Relaxed structures from a DFT study of AlCl3 adsorbed on Ge(100)-(2×1), with one H on each dimer atom

They can include metastable forms and reference structures, such as a clean host or a free molecule. Learned potentials proposed many of the starting structures, and made any amorphous part.

A slab (AlCl3Ge56H24), relaxed in r2SCAN+rVV10 with the first 32 atoms held:
84
Lattice="11.3135 0 0 0 11.3135 0 0 0 32" pbc="T T F"
H 3.677 0.849 5.007
H 9.331 0.846 5
H 4.808 1.98 5.007
H 10.467 1.982 5
H 0.846 3.674 5
H 6.505 3.677 5.007
H 1.982 4.811 5
H 7.637 4.808 5.007
H 3.674 6.503 5
H 9.334 6.505 5.007
H 4.811 7.639 5
H 10.465 7.637 5.007
H 0.849 9.334 5.007
H 6.503 9.331 5
H 1.98 10.465 5.007
H 7.639 10.467 5
Ge 2.828 0 5.937
Ge 8.485 0 5.937
Ge 0 2.828 5.937
Ge 5.657 2.828 5.937
Ge 2.828 5.657 5.937
Ge 8.485 5.657 5.937
Ge 0 8.485 5.937
Ge 5.657 8.485 5.937
Ge 1.414 1.414 7.352
Ge 7.071 1.414 7.352
Ge 4.243 4.243 7.352
Ge 9.899 4.243 7.352
Ge 1.414 7.071 7.352
Ge 7.071 7.071 7.352
Ge 4.243 9.899 7.352
Ge 9.899 9.899 7.352
Ge 11.292 0.022 8.759
Ge 8.509 2.808 8.759
Ge 2.805 2.851 8.757
Ge 0.018 5.635 8.755
Ge 5.636 5.68 8.76
Ge 2.853 8.465 8.758
Ge 8.46 8.506 8.759
Ge 5.679 11.288 8.755
Ge 4.236 1.403 10.077
Ge 7.075 4.247 10.087
Ge 9.898 7.072 10.085
Ge 1.419 9.901 10.083
Ge 1.407 4.243 10.248
Ge 9.899 1.416 10.255
Ge 4.247 7.076 10.256
Ge 7.066 9.897 10.254
Ge 5.661 2.813 11.428
Ge 0.006 8.484 11.437
Ge 8.486 5.662 11.46
Ge 2.832 11.309 11.455
Ge 0.001 2.831 11.718
Ge 2.812 5.672 11.699
Ge 5.646 8.498 11.73
Ge 8.485 11.308 11.706
Ge 1.496 1.332 13.005
Ge 6.981 1.48 12.997
Ge 4.282 4.133 12.956
Ge 9.829 4.334 13.015
Ge 7.181 7.04 13.021
Ge 1.328 7.16 13.008
Ge 9.987 9.816 12.984
Ge 4.15 9.983 13.033
Ge 6.214 5.076 14.112
Ge 5.125 0.534 14.281
Ge 3.357 2.293 14.271
Ge 7.981 3.319 14.258
Ge 10.793 6.193 14.284
Ge 9.053 7.976 14.29
Ge 2.28 9.019 14.281
Ge 0.52 10.786 14.257
H 5.667 5.347 15.605
H 5.512 0.185 15.724
H 2.986 2.715 15.7
H 8.281 2.992 15.726
H 11.185 5.812 15.718
H 8.7 8.41 15.712
H 2.621 8.64 15.726
H 0.124 11.167 15.691
Cl 5.657 8.34 16.206
Al 6.024 6.416 16.995
Cl 8.036 5.929 17.361
Cl 4.551 5.629 18.252

A slab (AlCl3Ge56H24), relaxed in r2SCAN+rVV10 with the first 32 atoms held:
84
Lattice="11.3135 0 0 0 11.3135 0 0 0 32" pbc="T T F"
H 3.677 0.849 5.007
H 9.331 0.846 5
H 4.808 1.98 5.007
H 10.467 1.982 5
H 0.846 3.674 5
H 6.505 3.677 5.007
H 1.982 4.811 5
H 7.637 4.808 5.007
H 3.674 6.503 5
H 9.334 6.505 5.007
H 4.811 7.639 5
H 10.465 7.637 5.007
H 0.849 9.334 5.007
H 6.503 9.331 5
H 1.98 10.465 5.007
H 7.639 10.467 5
Ge 2.828 0 5.937
Ge 8.485 0 5.937
Ge 0 2.828 5.937
Ge 5.657 2.828 5.937
Ge 2.828 5.657 5.937
Ge 8.485 5.657 5.937
Ge 0 8.485 5.937
Ge 5.657 8.485 5.937
Ge 1.414 1.414 7.352
Ge 7.071 1.414 7.352
Ge 4.243 4.243 7.352
Ge 9.899 4.243 7.352
Ge 1.414 7.071 7.352
Ge 7.071 7.071 7.352
Ge 4.243 9.899 7.352
Ge 9.899 9.899 7.352
Ge 11.291 0.022 8.76
Ge 8.507 2.807 8.76
Ge 2.806 2.852 8.757
Ge 0.022 5.634 8.755
Ge 5.635 5.679 8.76
Ge 2.85 8.464 8.758
Ge 8.462 8.508 8.758
Ge 5.679 11.291 8.755
Ge 4.239 1.409 10.079
Ge 7.07 4.243 10.088
Ge 9.905 7.075 10.079
Ge 1.415 9.899 10.085
Ge 9.898 1.416 10.258
Ge 1.411 4.242 10.251
Ge 4.242 7.072 10.255
Ge 7.072 9.903 10.252
Ge 5.656 2.817 11.443
Ge 8.497 5.657 11.443
Ge 0.002 8.485 11.447
Ge 2.829 11.312 11.447
Ge 0.003 2.829 11.717
Ge 2.814 5.667 11.711
Ge 5.647 8.5 11.711
Ge 8.485 11.311 11.716
Ge 1.498 1.329 13.003
Ge 6.979 1.485 13.009
Ge 4.282 4.132 12.987
Ge 9.83 4.335 13.009
Ge 7.182 7.032 12.986
Ge 1.325 7.158 13.014
Ge 9.985 9.816 13.002
Ge 4.156 9.989 13.014
Ge 6.223 5.092 14.12
Ge 5.123 0.529 14.289
Ge 3.348 2.283 14.289
Ge 7.99 3.324 14.263
Ge 10.785 6.192 14.289
Ge 9.031 7.966 14.288
Ge 2.297 9.017 14.274
Ge 0.531 10.783 14.264
H 5.729 5.587 15.567
H 5.506 0.14 15.723
H 2.941 2.687 15.71
H 8.329 2.984 15.715
H 11.175 5.808 15.722
H 8.627 8.374 15.709
H 2.677 8.637 15.712
H 0.147 11.166 15.702
Al 6.122 5.201 17.282
Cl 5.629 3.157 17.38
Cl 8.167 5.689 17.373
Cl 4.753 6.575 18.067
